Relaxed point defects in RuMg8Tl3F27N6H24 (P1)

Each is one defect in a periodic cell, named by the atoms that it adds and removes. Nearby atoms may have rearranged, and its site needn't be the most stable one. Unless it was free, the lattice is the bulk crystal's, which may come from another functional.

One F vacancy (F26H24Mg8N6RuTl3, charge +1), loosely relaxed in r2SCAN:
68
Lattice="3.6363 2.3782 7.9669 9.0947 0.0415 -0.0144 3.6762 8.3855 -0.0367" pbc="T T T"
F 10.896 4.212 -0.014
H 9.134 3.854 0.204
H 3.046 2.182 0.409
N 8.211 3.44 0.383
F 5.561 7.623 0.448
H 8.349 2.525 0.824
F 11.825 6.723 0.841
Mg 7.354 6.778 0.835
F 5.556 2.648 1.02
H 7.648 4.056 0.987
H 2.371 0.851 1.14
N 2.743 1.794 1.308
F 9.141 6.016 1.354
F 9.039 1.08 1.69
H 2.021 2.407 1.704
F 6.474 5.172 1.745
Mg 10.937 5.144 1.795
H 3.53 1.76 1.965
F 3.665 4.364 2.224
H 4.024 6.824 2.202
Tl 10.059 8.53 2.179
F 7.267 7.797 2.576
F 10.025 3.542 2.661
Mg 5.501 3.654 2.685
H 5.5 7.358 2.796
N 4.582 6.974 3.048
H 8.604 5.804 3.096
F 7.399 2.897 3.315
Mg 9.117 1.916 3.375
F 4.576 1.971 3.526
H 4.726 6.083 3.536
F 10.971 6.202 3.516
H 13.176 7.658 3.658
H 7.905 4.464 3.781
F 10.86 1.246 4.019
N 8.241 5.419 3.974
H 7.469 6.002 4.321
Mg 7.308 8.712 4.339
F 5.432 4.631 4.415
F 11.929 8.838 4.374
H 8.982 5.425 4.685
F 9.146 7.963 4.77
H 5.69 1.919 4.944
Tl 11.888 3.811 4.86
F 6.417 7.129 5.224
Mg 10.954 7.239 5.239
H 7.016 2.78 5.421
F 12.755 6.475 5.744
H 14.078 9.318 5.709
N 6.257 2.194 5.754
F 7.319 9.667 6.041
Mg 5.491 5.626 6.171
F 9.999 5.554 6.178
H 10.295 9.745 6.198
H 5.673 2.752 6.391
H 13.258 8.068 6.435
F 7.331 4.768 6.649
N 13.68 8.99 6.597
F 4.599 4.026 7.016
F 10.913 8.245 7.001
H 12.97 9.643 6.956
Mg 9.073 4.138 7.332
H 14.422 8.923 7.3
F 10.769 3.185 7.351
H 11.356 5.691 7.461
Tl 8.22 7.454 7.49
F 8.224 2.395 7.863
Ru 12.689 2.399 7.861

One F vacancy (F26H24Mg8N6RuTl3, charge -1), relaxed in r2SCAN:
68
Lattice="3.6363 2.3782 7.9669 9.0947 0.0415 -0.0144 3.6762 8.3855 -0.0367" pbc="T T T"
F 10.866 4.229 -0.017
H 9.133 3.867 0.217
N 8.213 3.451 0.414
H 3.027 2.189 0.451
F 5.732 7.561 0.48
H 8.365 2.52 0.825
F 11.79 6.671 0.826
F 5.484 2.623 0.865
Mg 7.419 6.761 0.871
H 7.668 4.048 1.05
H 2.368 0.792 1.091
N 2.709 1.743 1.317
F 9.158 5.984 1.365
H 1.949 2.301 1.724
F 6.483 5.142 1.749
F 9.109 1.182 1.82
Mg 10.953 5.122 1.839
Tl 10.276 8.656 1.818
H 3.481 1.704 1.99
H 4.051 6.859 2.138
F 3.686 4.362 2.154
F 7.29 7.751 2.633
Mg 5.449 3.609 2.653
F 10.018 3.577 2.651
H 5.502 7.372 2.79
N 4.57 7 3.01
H 8.609 5.808 3.097
F 7.284 2.89 3.168
F 4.579 1.969 3.516
H 4.674 6.106 3.505
F 10.969 6.205 3.516
Mg 9.093 2.065 3.586
H 13.145 7.706 3.584
H 7.836 4.488 3.766
N 8.224 5.419 3.964
F 14.579 9.611 3.993
H 7.485 6.036 4.324
Mg 7.348 8.732 4.337
F 5.44 4.656 4.384
F 11.93 8.812 4.379
H 8.969 5.358 4.663
H 5.792 1.992 4.914
F 9.131 7.976 4.856
F 6.411 7.14 5.22
Mg 10.948 7.247 5.196
Tl 11.784 3.696 5.254
F 8.993 3.047 5.35
H 7.185 2.652 5.57
F 12.753 6.484 5.736
H 14.081 9.281 5.675
N 6.294 2.192 5.786
F 7.271 9.65 6.074
Mg 5.471 5.64 6.154
F 9.999 5.605 6.188
H 10.166 9.705 6.253
H 5.716 2.802 6.381
H 13.258 8.044 6.427
N 13.675 8.972 6.566
F 7.246 4.827 6.671
H 12.953 9.634 6.873
F 10.969 8.21 7.006
F 4.624 4.088 7.069
Mg 9.004 4.057 7.097
H 14.408 8.939 7.282
H 11.323 5.722 7.511
Tl 8.243 7.526 7.53
Ru 12.505 2.523 7.891
F 11.935 10.758 7.873

One N vacancy (F27H24Mg8N5RuTl3, charge -3), loosely relaxed in r2SCAN:
68
Lattice="3.6363 2.3782 7.9669 9.0947 0.0415 -0.0144 3.6762 8.3855 -0.0367" pbc="T T T"
F 10.864 4.236 -0.022
H 9.121 3.93 0.144
H 10.25 7.676 0.116
Ru 11.704 8.17 0.134
H 2.906 2.15 0.327
N 8.278 3.431 0.445
F 5.666 7.539 0.471
F 5.481 2.644 0.818
Mg 7.419 6.786 0.768
H 7.623 4.07 0.912
H 2.308 0.728 0.967
H 8.554 2.666 1.082
N 2.614 1.696 1.196
F 12.121 6.431 1.216
F 9.11 5.924 1.403
H 1.836 2.211 1.613
F 6.46 5.137 1.686
Mg 10.927 5.061 1.839
F 9.025 1.178 1.861
H 3.395 1.702 1.86
F 3.625 4.2 2.192
Tl 10.052 8.605 2.23
H 3.981 6.797 2.333
Mg 5.459 3.598 2.54
F 7.281 7.712 2.562
F 9.991 3.536 2.662
H 5.491 7.415 2.735
F 7.275 2.882 3.15
H 8.57 5.72 3.05
N 4.636 7.001 3.113
F 4.513 1.986 3.314
F 10.921 6.123 3.536
Mg 9.116 1.977 3.639
H 4.877 6.121 3.584
H 7.837 4.427 3.801
H 13.29 7.683 3.762
N 8.19 5.381 3.941
F 5.514 9.533 3.883
H 7.427 5.992 4.247
Mg 7.331 8.721 4.238
F 5.477 4.656 4.291
F 11.866 8.756 4.365
H 8.92 5.413 4.67
F 9.108 7.863 4.776
H 5.918 1.964 4.898
Tl 11.981 3.623 4.915
F 6.406 7.137 5.161
Mg 10.925 7.178 5.244
F 8.984 3.031 5.314
H 7.298 2.624 5.599
F 12.695 6.339 5.667
F 7.699 9.762 5.742
N 6.366 2.235 5.772
Mg 5.451 5.686 6.133
F 9.844 5.701 6.061
H 5.741 2.908 6.263
H 13.214 8.237 6.315
H 10.143 9.782 6.311
H 13.387 8.935 6.479
F 7.245 4.884 6.614
F 4.714 4.084 6.884
H 14.929 9.668 6.881
F 10.88 8.181 7.005
Mg 8.994 4.074 7.054
F 10.903 3.834 7.157
Tl 8.107 7.735 7.378
H 11.459 5.349 7.616
F 8.107 2.481 7.938

One N vacancy (F27H24Mg8N5RuTl3, charge +1), loosely relaxed in r2SCAN:
68
Lattice="3.6363 2.3782 7.9669 9.0947 0.0415 -0.0144 3.6762 8.3855 -0.0367" pbc="T T T"
Ru 9.071 0.076 0.006
F 10.801 4.289 0.04
F 8.23 8.323 -0.037
H 9.105 3.852 0.158
N 8.198 3.432 0.404
H 3.089 2.182 0.457
F 5.551 7.671 0.547
Mg 7.216 6.743 0.663
F 5.503 2.616 0.921
H 8.394 2.563 0.912
F 11.76 6.761 0.899
H 7.641 4.069 0.985
H 2.351 0.88 1.176
N 2.749 1.81 1.353
H 2.024 2.431 1.731
F 6.4 5.201 1.687
F 8.97 6.083 1.665
F 9.075 1.175 1.859
Mg 10.914 5.153 1.875
H 3.522 1.763 2.025
Tl 10.225 8.721 2.135
F 3.602 4.377 2.195
H 4.049 6.792 2.207
H 8.373 6.757 2.424
Mg 5.353 3.699 2.58
F 10.042 3.567 2.705
F 7.553 7.509 2.692
H 5.443 7.39 2.903
N 4.538 6.967 3.09
F 7.399 3.212 3.222
F 4.646 1.974 3.507
F 10.955 6.202 3.532
H 7.708 4.063 3.621
H 4.691 6.086 3.596
Mg 9.311 1.973 3.658
H 13.063 7.643 3.653
F 5.639 9.485 3.965
H 7.764 5.365 4.137
H 8.479 5.105 4.17
F 5.449 4.645 4.362
F 11.944 8.817 4.363
Mg 7.405 8.703 4.476
F 9.179 7.987 4.824
H 5.799 2.117 4.877
Tl 11.867 3.832 4.957
Mg 10.925 7.165 5.242
F 9.02 3.009 5.323
F 6.434 7.168 5.301
H 7.268 2.605 5.566
N 6.336 2.214 5.748
F 12.775 6.467 5.742
H 14.194 9.333 5.783
F 7.358 9.732 6.142
H 10.135 9.67 6.122
Mg 5.498 5.641 6.167
F 10.056 5.586 6.225
H 5.808 2.828 6.383
H 13.284 8.084 6.391
N 13.703 8.996 6.615
F 7.255 4.821 6.741
H 12.983 9.671 6.9
F 10.93 8.195 6.966
F 4.633 4.031 7.071
Mg 9.052 4.027 7.087
H 14.389 8.9 7.372
F 10.812 3.21 7.473
H 11.29 5.611 7.52
Tl 8.163 7.359 7.455

One N vacancy (F27H24Mg8N5RuTl3, charge -1), relaxed in r2SCAN:
68
Lattice="3.6363 2.3782 7.9669 9.0947 0.0415 -0.0144 3.6762 8.3855 -0.0367" pbc="T T T"
F 4.538 0.027 0.015
F 10.901 4.176 0.022
H 9.111 3.9 0.193
H 3.026 2.192 0.416
N 8.212 3.454 0.412
F 5.575 7.6 0.452
Mg 7.387 6.791 0.808
F 5.449 2.638 0.872
H 8.392 2.588 0.934
F 11.848 6.762 0.918
H 7.628 4.087 0.976
H 2.349 0.85 1.137
N 2.716 1.792 1.308
F 9.106 5.994 1.472
H 1.989 2.383 1.729
F 6.446 5.172 1.708
F 9.037 1.129 1.795
Mg 10.931 5.169 1.786
H 3.503 1.739 1.959
Tl 10.081 8.582 2.116
F 3.659 4.369 2.21
H 3.999 6.865 2.227
Mg 5.478 3.623 2.609
F 10.036 3.57 2.645
F 7.265 7.76 2.594
H 5.498 7.367 2.81
F 7.294 2.86 3.124
H 8.571 5.767 3.102
N 4.576 6.993 3.067
F 4.601 1.973 3.487
H 4.706 6.091 3.538
F 10.958 6.175 3.518
Mg 9.132 2.008 3.614
H 13.191 7.687 3.685
H 7.827 4.449 3.8
F 1.874 1.184 3.855
N 8.191 5.392 3.979
H 7.441 6.001 4.324
Mg 7.306 8.741 4.346
F 5.438 4.634 4.371
F 11.912 8.771 4.378
H 8.928 5.352 4.689
F 9.13 7.947 4.748
H 5.869 2.014 4.872
Tl 11.851 3.763 4.897
F 6.4 7.151 5.222
Mg 10.942 7.205 5.237
F 8.979 3.088 5.296
H 7.301 2.604 5.531
N 6.383 2.194 5.74
F 12.69 6.309 5.685
H 14.389 9.566 5.944
F 7.521 9.718 6.065
F 9.992 5.585 6.152
Mg 5.443 5.664 6.163
H 10.202 9.695 6.205
H 5.829 2.838 6.316
H 14.1 10.045 6.418
F 7.244 4.832 6.669
H 12.824 8.19 6.845
F 4.644 4.015 7.026
F 10.741 8.192 7.007
Mg 9.028 3.99 7.106
H 13.373 8.413 7.272
H 11.348 5.61 7.515
Tl 8.156 7.422 7.485
F 10.864 3.368 7.55
Ru 3.637 2.385 7.945

One N vacancy (F27H24Mg8N5RuTl3, charge -2, atomic moments summing to 0.9 μB), relaxed in r2SCAN:
68
Lattice="3.6363 2.3782 7.9669 9.0947 0.0415 -0.0144 3.6762 8.3855 -0.0367" pbc="T T T"
F 10.878 4.274 -0.029
H 9.12 3.961 0.114
Ru 11.698 8.142 0.211
H 2.92 2.145 0.329
N 8.283 3.447 0.41
F 5.674 7.531 0.492
F 5.47 2.611 0.843
Mg 7.427 6.787 0.776
H 7.633 4.068 0.909
H 2.304 0.722 0.964
H 8.572 2.663 1.014
N 2.622 1.686 1.195
F 12.165 6.414 1.242
F 9.137 5.956 1.392
H 1.851 2.209 1.616
F 6.475 5.134 1.69
F 9.035 1.158 1.785
Mg 10.935 5.045 1.845
H 3.402 1.673 1.854
F 3.63 4.161 2.219
Tl 9.984 8.599 2.27
H 4.038 6.785 2.357
F 9.98 3.53 2.646
Mg 5.476 3.595 2.56
F 7.351 7.761 2.591
H 5.538 7.422 2.737
H 8.564 5.699 3.034
F 7.263 2.834 3.128
N 4.694 7 3.128
F 4.605 1.926 3.409
F 10.902 6.142 3.532
Mg 9.094 1.981 3.6
H 4.944 6.124 3.602
H 7.837 4.421 3.815
H 13.344 7.681 3.774
F 1.824 1.172 3.91
N 8.196 5.373 3.935
F 5.485 4.649 4.304
H 7.442 5.991 4.251
Mg 7.273 8.75 4.326
F 11.798 8.76 4.266
H 8.941 5.4 4.646
F 9.134 7.975 4.731
H 5.815 1.992 4.935
Tl 11.963 3.711 4.901
F 6.432 7.14 5.19
Mg 10.944 7.202 5.24
F 8.962 3.021 5.303
H 7.217 2.637 5.595
F 12.717 6.386 5.656
N 6.292 2.245 5.801
F 7.494 9.773 5.908
Mg 5.458 5.692 6.146
F 9.878 5.703 6.062
H 13.251 8.341 6.093
H 13.379 9.058 6.195
H 5.686 2.92 6.316
H 10.093 9.786 6.328
F 7.248 4.884 6.63
F 4.679 4.109 6.897
Mg 8.986 4.068 7.043
F 10.912 8.199 6.993
F 10.889 3.757 7.196
H 14.772 9.494 7.151
Tl 8.199 7.616 7.422
H 11.452 5.406 7.57
F 8.179 2.448 7.948
H 13.922 9.946 7.915

One Mg vacancy (F27H24Mg7N6RuTl3, charge -2), loosely relaxed in r2SCAN:
68
Lattice="3.6363 2.3782 7.9669 9.0947 0.0415 -0.0144 3.6762 8.3855 -0.0367" pbc="T T T"
F 10.831 4.181 0.011
Ru 12.72 8.437 -0.004
H 9.098 3.783 0.191
N 8.179 3.372 0.397
F 5.576 7.619 0.407
H 3.135 2.17 0.642
Mg 7.367 6.741 0.735
F 5.468 2.628 0.824
H 8.323 2.501 0.925
F 11.782 6.752 0.866
H 7.617 4.029 0.954
H 2.402 0.814 1.28
F 9.137 5.963 1.309
N 2.728 1.763 1.491
F 6.451 5.174 1.634
H 1.943 2.343 1.811
Mg 10.941 5.178 1.773
F 8.982 1.161 1.852
F 3.654 4.409 2.139
H 3.433 1.727 2.247
H 4.294 6.941 2.208
Tl 9.829 8.576 2.344
F 7.314 7.683 2.402
Mg 5.462 3.704 2.517
F 9.985 3.623 2.62
H 5.748 7.438 2.935
F 7.259 2.97 3.105
H 8.489 5.903 3.089
N 4.776 7.094 3.097
F 4.661 2.173 3.417
F 11.024 6.153 3.502
Mg 8.973 2.109 3.578
H 4.83 6.212 3.62
H 13.347 7.833 3.625
H 7.74 4.618 3.831
F 10.688 1.398 4.033
N 8.166 5.537 3.989
F 5.424 4.637 4.361
H 7.478 6.2 4.406
F 11.897 8.786 4.384
H 8.963 5.442 4.625
H 5.641 2.024 4.838
Tl 11.889 3.522 4.83
F 9.354 7.863 4.856
Mg 11.067 7.13 5.229
F 8.892 3.087 5.31
F 6.365 6.965 5.367
H 7.111 2.629 5.458
H 14.155 9.285 5.561
N 6.237 2.138 5.678
F 12.797 6.41 5.77
H 10.142 9.599 6.017
Mg 5.466 5.519 6.21
F 10.06 5.528 6.152
F 7.344 9.8 6.21
H 5.713 2.669 6.379
H 13.417 8.037 6.401
N 13.777 8.992 6.487
F 7.226 4.737 6.75
H 13.024 9.618 6.792
F 11.001 8.166 6.98
F 4.607 3.998 7.093
Mg 9.032 3.989 7.096
Tl 8.12 7.531 7.144
H 14.518 9.019 7.192
F 10.794 3.205 7.486
H 11.308 5.545 7.498
F 11.885 10.695 7.808

One Ru vacancy (F27H24Mg8N6Tl3, charge -2), loosely relaxed in r2SCAN:
68
Lattice="3.6363 2.3782 7.9669 9.0947 0.0415 -0.0144 3.6762 8.3855 -0.0367" pbc="T T T"
F 10.873 4.236 -0.026
H 9.163 3.736 0.155
H 2.885 2.153 0.356
N 8.282 3.281 0.427
F 5.695 7.51 0.477
H 8.517 2.402 0.936
F 5.431 2.635 0.882
F 11.76 6.624 0.948
Mg 7.408 6.743 0.853
H 2.272 0.715 0.962
H 7.724 3.915 1.012
N 2.602 1.672 1.215
F 9.138 5.95 1.383
H 1.835 2.189 1.657
F 6.498 5.115 1.707
F 9.014 1.194 1.945
H 3.394 1.638 1.86
Mg 10.946 5.099 1.855
Tl 10.291 8.628 1.962
H 3.904 6.948 2.111
F 3.656 4.324 2.199
Mg 5.449 3.617 2.604
F 7.302 7.752 2.595
F 10.021 3.582 2.695
H 5.408 7.434 2.662
N 4.5 7.057 2.948
H 8.609 5.769 3.08
F 7.253 2.907 3.201
H 4.643 6.153 3.414
F 4.585 1.96 3.453
Mg 9.085 2.069 3.645
F 10.981 6.177 3.56
H 13.133 7.75 3.578
H 7.83 4.483 3.801
N 8.233 5.414 3.967
F 14.579 9.614 3.997
F 5.433 4.719 4.298
H 7.507 6.051 4.315
Mg 7.364 8.732 4.283
F 11.901 8.821 4.438
H 8.986 5.368 4.661
F 9.171 7.969 4.771
H 5.788 1.976 4.941
Tl 11.953 3.659 5.19
F 6.431 7.159 5.17
F 8.961 3.06 5.347
Mg 10.962 7.23 5.255
H 7.16 2.672 5.594
F 12.8 6.559 5.737
N 6.258 2.239 5.811
H 14.217 9.368 5.793
F 7.354 9.649 5.953
Mg 5.5 5.686 6.101
F 10.019 5.642 6.158
H 5.642 2.893 6.344
H 10.107 9.785 6.334
H 13.357 8.157 6.547
F 7.278 4.888 6.628
N 13.776 9.084 6.676
F 4.707 4.13 6.886
H 13.047 9.759 6.939
F 10.977 8.209 7.022
Mg 9.005 4.089 7.099
F 10.713 3.313 7.448
H 14.49 9.074 7.423
Tl 8.168 7.698 7.513
H 11.373 5.428 7.562
F 11.883 10.755 7.897

One H vacancy (F27H23Mg8N6RuTl3, charge -1), relaxed in r2SCAN:
68
Lattice="3.6363 2.3782 7.9669 9.0947 0.0415 -0.0144 3.6762 8.3855 -0.0367" pbc="T T T"
F 10.887 4.236 -0.022
H 9.133 3.828 0.204
H 3.063 2.205 0.447
F 5.594 7.625 0.437
N 8.226 3.418 0.452
H 8.39 2.525 0.932
F 5.455 2.627 0.872
F 11.853 6.743 0.859
Mg 7.375 6.779 0.851
H 2.392 0.852 1.149
H 7.714 4.057 1.074
F 9.165 6.002 1.235
N 2.739 1.799 1.331
F 6.405 5.187 1.643
H 1.991 2.379 1.733
F 9.096 1.107 1.816
Mg 10.921 5.169 1.794
H 3.515 1.769 2
F 3.671 4.378 2.179
H 4.046 6.843 2.196
Tl 10.068 8.585 2.167
F 10.087 3.545 2.605
Mg 5.53 3.657 2.634
F 7.238 7.801 2.597
H 5.503 7.386 2.829
F 7.191 2.635 3.048
H 8.519 5.62 3.067
N 4.574 7.01 3.056
F 4.545 1.975 3.509
F 11.013 6.191 3.517
Mg 9.041 2.123 3.589
H 4.695 6.123 3.561
H 13.144 7.721 3.621
N 8.143 5.194 3.907
F 10.899 1.257 4.039
H 7.449 5.849 4.251
F 5.319 4.647 4.393
Mg 7.315 8.714 4.372
F 11.91 8.783 4.372
H 8.899 5.228 4.581
F 9.155 8.035 4.811
H 5.843 2.038 4.871
Tl 11.836 3.799 4.866
Mg 10.929 7.214 5.242
F 6.352 7.213 5.287
F 9.05 2.962 5.391
H 7.238 2.731 5.498
N 6.358 2.254 5.729
H 14.065 9.354 5.698
F 12.755 6.491 5.776
Mg 5.491 5.645 6.147
F 7.35 9.742 6.079
F 10.083 5.619 6.248
H 10.249 9.767 6.192
H 5.779 2.864 6.318
H 13.276 8.093 6.446
N 13.685 9.023 6.594
F 7.256 4.835 6.714
H 12.966 9.673 6.93
F 4.628 4.042 7.043
F 10.915 8.263 6.996
Mg 9.054 4.027 7.092
H 14.429 8.967 7.293
F 10.839 3.24 7.5
Tl 8.235 7.392 7.475
H 11.299 5.642 7.573
F 11.872 10.766 7.912
Ru 3.647 2.395 7.953

One Tl vacancy (F27H24Mg8N6RuTl2, charge -1), loosely relaxed in r2SCAN:
68
Lattice="3.6363 2.3782 7.9669 9.0947 0.0415 -0.0144 3.6762 8.3855 -0.0367" pbc="T T T"
F 10.818 4.226 -0.016
H 9.095 3.82 0.179
H 3.079 2.228 0.436
N 8.175 3.414 0.397
F 5.584 7.651 0.459
F 11.856 6.726 0.84
Mg 7.317 6.754 0.826
H 8.323 2.529 0.892
F 5.487 2.584 0.886
H 7.626 4.06 0.982
H 2.396 0.858 1.111
N 2.734 1.81 1.31
F 9.126 6.007 1.365
H 1.975 2.387 1.69
F 6.47 5.17 1.731
F 9.074 1.121 1.809
Mg 10.96 5.161 1.76
H 3.492 1.78 1.999
H 4.062 6.791 2.15
Tl 10.059 8.587 2.137
F 3.644 4.349 2.211
Mg 5.465 3.646 2.563
F 10.027 3.579 2.636
F 7.26 7.786 2.604
H 5.485 7.393 2.802
N 4.572 6.979 3.02
F 7.279 2.87 3.136
H 8.58 5.761 3.081
F 4.577 1.969 3.499
H 4.728 6.103 3.533
F 10.972 6.192 3.509
Mg 9.09 2.046 3.58
H 13.115 7.665 3.586
H 7.818 4.476 3.817
N 8.211 5.412 3.973
F 14.585 9.622 3.995
H 7.479 6.043 4.325
F 5.432 4.646 4.37
Mg 7.337 8.712 4.402
F 11.91 8.788 4.364
H 8.963 5.37 4.668
F 9.154 7.982 4.748
H 5.827 1.987 4.893
Tl 11.884 3.799 4.861
F 6.404 7.142 5.205
F 8.998 3.031 5.32
Mg 10.917 7.224 5.264
H 7.239 2.616 5.549
F 12.768 6.483 5.741
H 14.092 9.357 5.717
N 6.336 2.178 5.762
F 10.035 5.591 6.143
F 7.349 9.726 6.079
Mg 5.516 5.652 6.174
H 10.177 9.684 6.232
H 5.771 2.814 6.338
H 13.293 8.09 6.445
N 13.714 9.012 6.608
F 7.256 4.81 6.677
F 4.621 4.035 7.026
F 10.941 8.236 7.003
H 13.003 9.663 6.966
Mg 9.042 4.055 7.092
H 14.476 8.936 7.292
F 10.825 3.224 7.447
H 11.284 5.62 7.501
Ru 3.63 2.375 7.929
F 11.889 10.739 7.896

One interstitial F atom (F28H24Mg8N6RuTl3, charge +1), loosely relaxed in r2SCAN:
70
Lattice="3.6363 2.3782 7.9669 9.0947 0.0415 -0.0144 3.6762 8.3855 -0.0367" pbc="T T T"
F 10.832 4.215 -0.022
F 7.342 1.087 0.105
H 9.155 3.795 0.294
N 8.172 3.539 0.445
H 3.069 2.189 0.454
F 5.388 7.753 0.489
F 11.791 6.807 0.731
F 5.449 2.606 0.926
H 8.115 2.635 0.911
Mg 7.335 6.814 0.867
H 7.697 4.237 1.027
H 2.362 0.911 1.262
N 2.743 1.853 1.367
F 9.102 6.028 1.358
F 9.171 0.926 1.621
H 2.013 2.476 1.734
F 6.417 5.243 1.742
Mg 10.89 5.196 1.745
H 3.522 1.837 2.03
F 3.656 4.437 2.128
H 4.101 6.732 2.211
Tl 9.956 8.581 2.302
F 10.001 3.568 2.593
Mg 5.493 3.653 2.629
F 7.212 7.823 2.605
H 5.468 7.448 2.865
F 7.321 2.862 3.105
H 8.577 5.795 3.115
N 4.574 6.99 3.077
F 10.922 6.264 3.457
F 4.549 2.025 3.596
Mg 9.116 2.068 3.614
H 4.769 6.139 3.616
H 13.066 7.668 3.599
H 7.809 4.483 3.795
N 8.193 5.415 3.987
F 14.564 9.596 3.975
H 7.456 6.036 4.34
F 11.885 8.809 4.347
F 5.459 4.672 4.389
Mg 7.298 8.771 4.41
Tl 11.858 4.035 4.624
H 8.931 5.35 4.693
F 9.09 7.943 4.796
H 5.943 2.075 4.865
Mg 10.889 7.244 5.239
F 6.394 7.203 5.295
F 9.067 3.057 5.359
H 7.388 2.663 5.507
N 6.471 2.257 5.722
F 12.696 6.436 5.744
H 13.877 9.104 5.671
Mg 5.465 5.639 6.165
F 10.035 5.567 6.188
H 10.277 9.762 6.196
F 11.464 2.245 6.318
H 5.933 2.909 6.296
F 7.982 9.563 6.404
H 13.044 7.937 6.514
N 13.501 8.848 6.588
F 7.232 4.794 6.706
H 12.838 9.565 6.902
F 4.524 3.962 6.997
F 10.83 8.263 7.031
Mg 9.064 4.003 7.143
H 14.264 8.795 7.262
H 11.32 5.843 7.516
Tl 8.236 7.232 7.549
Ru 12.655 2.41 7.826
F 11.883 10.75 7.915

One interstitial F atom (F28H24Mg8N6RuTl3, charge -1), loosely relaxed in r2SCAN:
70
Lattice="3.6363 2.3782 7.9669 9.0947 0.0415 -0.0144 3.6762 8.3855 -0.0367" pbc="T T T"
F 10.836 4.264 -0.021
H 9.123 3.876 0.15
H 3.06 2.491 0.425
N 8.223 3.435 0.375
F 5.605 7.63 0.474
F 11.838 6.729 0.763
H 1.94 1.358 0.885
F 5.487 2.571 0.874
H 8.411 2.592 0.924
H 7.613 4.087 0.901
Mg 7.363 6.937 1.067
N 2.686 1.971 1.217
F 9.132 6.066 1.418
H 3.437 1.379 1.647
F 6.462 5.038 1.58
F 9.192 1.169 1.758
Mg 10.922 5.203 1.768
H 2.278 2.615 1.901
H 3.977 7.034 2.095
Tl 10.309 8.679 2.118
F 3.655 4.403 2.187
F 7.922 8.672 2.168
Mg 5.502 3.633 2.617
F 10.068 3.626 2.656
F 6.778 7.028 3.039
F 7.359 2.865 3.119
N 4.318 6.954 3.055
H 5.367 7.018 3.07
H 8.74 5.626 3.156
H 4.044 6.043 3.415
F 10.942 6.181 3.528
Mg 9.166 2.056 3.555
H 12.982 7.727 3.61
F 4.681 2.16 3.689
H 7.909 4.366 3.842
F 1.87 1.193 3.976
N 8.298 5.297 4.018
H 7.534 5.944 4.223
Mg 7.349 8.656 4.174
F 5.492 4.685 4.37
F 11.935 8.838 4.406
F 9.152 7.955 4.721
H 8.987 5.275 4.77
Tl 11.936 3.748 4.872
H 5.798 2.051 4.96
F 9.097 3.03 5.289
Mg 10.937 7.233 5.252
H 7.3 2.604 5.501
F 6.437 7.246 5.458
F 12.761 6.48 5.727
H 14.118 9.335 5.678
N 6.405 2.196 5.782
F 7.368 9.727 6.05
Mg 5.514 5.664 6.113
F 10.047 5.595 6.171
H 10.282 9.699 6.235
H 5.93 2.838 6.42
H 13.297 8.081 6.382
F 7.301 4.838 6.648
N 13.702 9.006 6.555
H 12.972 9.654 6.893
F 4.634 4.046 6.991
F 10.914 8.222 6.992
Mg 9.067 3.993 7.09
H 14.441 8.929 7.257
F 10.887 3.252 7.407
H 11.374 5.559 7.479
Tl 8.289 7.455 7.46
F 11.94 10.693 7.725
Ru 3.683 2.39 7.923

One interstitial N atom (F27H24Mg8N7RuTl3, charge +1), loosely relaxed in r2SCAN:
70
Lattice="3.6363 2.3782 7.9669 9.0947 0.0415 -0.0144 3.6762 8.3855 -0.0367" pbc="T T T"
F 10.783 4.224 -0.024
F 8.286 8.356 -0.044
H 9.024 3.995 0.149
H 3.013 2.197 0.437
N 8.125 3.574 0.408
F 5.335 7.706 0.426
N 11.507 7.608 0.456
F 5.479 2.59 0.882
H 7.529 4.244 0.909
Mg 7.359 6.787 0.854
H 8.302 2.781 1.026
H 2.417 0.826 1.184
F 3.148 6.027 1.186
N 2.722 1.789 1.333
F 9.122 6.009 1.384
F 9.066 1.242 1.652
H 1.953 2.335 1.732
F 6.366 5.235 1.712
Mg 10.846 4.993 1.873
H 3.505 1.821 1.99
F 3.59 4.049 2.334
H 4.107 6.632 2.3
Tl 9.95 8.619 2.3
Mg 5.468 3.61 2.63
F 7.244 7.816 2.574
F 9.933 3.505 2.677
H 5.494 7.413 2.858
F 7.261 2.841 3.127
H 8.548 5.744 3.076
N 4.621 6.959 3.131
F 4.605 1.915 3.542
F 10.878 6.184 3.512
Mg 9.047 2.033 3.622
H 4.853 6.131 3.694
H 13.125 7.64 3.658
H 7.776 4.46 3.808
N 8.156 5.4 3.96
F 14.552 9.62 3.997
H 7.414 6.029 4.28
F 11.845 8.775 4.319
F 5.445 4.65 4.402
Mg 7.273 8.774 4.366
H 8.892 5.377 4.675
Tl 11.829 3.888 4.76
F 9.087 8.018 4.773
H 5.835 2.035 4.897
Mg 10.875 7.211 5.225
F 6.396 7.215 5.274
F 8.996 3.005 5.358
H 7.296 2.602 5.515
F 12.698 6.478 5.72
H 14.056 9.334 5.694
N 6.371 2.221 5.75
F 9.947 5.633 6.1
F 7.35 9.933 6.122
Mg 5.46 5.668 6.162
H 13.063 8.091 6.177
H 10.182 9.733 6.235
H 5.862 2.908 6.312
N 13.595 8.906 6.506
F 7.226 4.828 6.695
F 4.64 4.063 7.011
F 10.872 8.276 7.016
H 12.973 9.581 6.974
Mg 9.005 4.038 7.083
H 14.281 8.543 7.166
F 10.962 3.628 7.328
Tl 8.269 7.306 7.438
H 11.269 5.629 7.54
Ru 12.63 2.591 7.906
